Relaxed crystal structures

BaPdO2 (Cmcm), relaxed in r2SCAN:
{"group": "Cmcm", "cell": {"a": 4.553, "b": 11.133, "c": 5.998}, "sites": [["Ba", "4c", 0, 0.1889, 0.25], ["Pd", "4c", 0, 0.4938, 0.25], ["O", "8f", 0, 0.376, 0.5103]]}

BaReO3 (P63/mmc), relaxed in r2SCAN:
{"group": "P6_3/mmc", "cell": {"a": 5.788, "c": 14.05}, "sites": [["Ba", "2b", 0, 0, 0.25], ["Ba", "4f", "1/3", "2/3", 0.0935], ["Re", "2a", 0, 0, 0], ["Re", "4f", "1/3", "2/3", 0.8403], ["O", "6h", 0.5074, 0.0148, 0.25], ["O", "12k", 0.8343, 0.6686, 0.0809]]}
